Relaxed surfaces of Cu3Si3Ge2P6 (I-43m)

Miller indices refer to the conventional cell with roughly a = 9.9 Å. A slab's termination, or an adsorbate's site, needn't be the most stable one. Unless it was free, the lattice is the bulk crystal's, which may come from another functional.

A (110) slab (24 Cu, 16 Ge, 48 P and 24 Si atoms), relaxed in r2SCAN:
112
Lattice="9.8475 0 0 0 13.9264 0 0 0 28.0664" pbc="T T F"
P 3.604 1.779 6.901
P 3.604 12.147 6.901
Ge 3.241 4.043 7.389
Ge 3.241 9.884 7.389
Cu 2.406 0 7.69
P 6.408 3.558 8.393
P 6.408 10.368 8.393
Si 4.955 1.861 8.616
P 1.206 3.445 8.593
P 1.159 6.963 8.564
P 1.206 10.481 8.593
Si 4.955 12.065 8.616
P 6.185 0 8.806
Cu 8.376 0 8.84
Si 9.67 5.209 8.767
Si 9.67 8.718 8.767
Cu 4.946 5.163 8.86
Cu 4.946 8.763 8.86
Cu 0.553 1.315 8.951
Cu 0.553 12.612 8.951
Ge 6.83 6.963 9.992
Ge 2.306 0 10.137
P 8.56 1.668 10.436
Si 7.273 3.525 10.433
Si 7.273 10.402 10.433
P 8.56 12.258 10.436
Si 2.376 3.46 10.526
P 3.513 5.377 10.521
P 3.513 8.55 10.521
Si 2.376 10.466 10.526
P 3.82 1.737 10.655
P 8.539 5.344 10.689
P 8.539 8.583 10.689
P 3.82 12.19 10.655
Ge 1.73 6.963 10.97
Ge 6.871 0 11.168
Si 9.805 1.737 12.295
Si 4.82 5.244 12.331
P 6.254 6.963 12.323
Si 4.82 8.683 12.331
Si 9.805 12.19 12.295
P 1.399 0 12.363
P 6.066 3.371 12.368
P 1.139 3.623 12.4
P 1.139 10.304 12.4
P 6.066 10.555 12.368
Cu 9.798 5.661 12.687
Cu 9.798 8.266 12.687
Cu 4.779 1.419 12.764
Cu 4.779 12.507 12.764
Cu 6.679 0 13.806
P 8.344 1.697 13.989
Ge 7.729 4.055 14.016
Cu 7.926 6.963 14.004
Ge 7.729 9.871 14.016
P 8.344 12.229 13.989
Cu 3.003 0 14.063
Ge 2.806 2.908 14.05
P 3.42 5.266 14.077
P 3.42 8.661 14.077
Ge 2.806 11.018 14.05
Cu 1.755 6.963 14.26
Cu 9.702 5.544 15.303
Cu 9.702 8.382 15.303
Cu 4.874 1.302 15.38
Cu 4.874 12.624 15.38
P 1.33 0 15.743
Si 9.744 1.72 15.735
P 6.063 3.34 15.667
P 1.142 3.592 15.698
P 6.323 6.963 15.703
P 1.142 10.335 15.698
P 6.063 10.586 15.667
Si 9.744 12.207 15.735
Si 4.881 5.226 15.772
Si 4.881 8.7 15.772
Ge 1.947 6.963 16.898
Ge 6.654 0 17.096
P 3.616 1.62 17.378
P 8.744 5.226 17.411
P 8.744 8.7 17.411
P 3.616 12.307 17.378
P 8.436 1.586 17.545
Si 7.299 3.503 17.54
Si 7.299 10.423 17.54
P 8.436 12.34 17.545
Si 2.349 3.439 17.634
P 3.637 5.295 17.631
P 3.637 8.631 17.631
Si 2.349 10.488 17.634
Ge 7.23 6.963 17.93
Ge 1.906 0 18.075
Cu 5.476 5.648 19.116
Cu 5.476 8.278 19.116
Cu 0.022 1.8 19.207
Cu 3.452 6.963 19.226
Cu 0.022 12.127 19.207
Si 4.746 1.754 19.3
P 1.262 6.963 19.26
Si 4.746 12.172 19.3
P 6.083 0 19.503
P 6.129 3.518 19.473
Si 0.032 5.102 19.45
Si 0.032 8.825 19.45
P 6.129 10.409 19.473
P 1.485 3.405 19.673
P 1.485 10.521 19.673
Cu 7.33 6.963 20.376
Ge 8.165 2.921 20.677
Ge 8.165 11.006 20.677
P 8.527 5.184 21.165
P 8.527 8.743 21.165
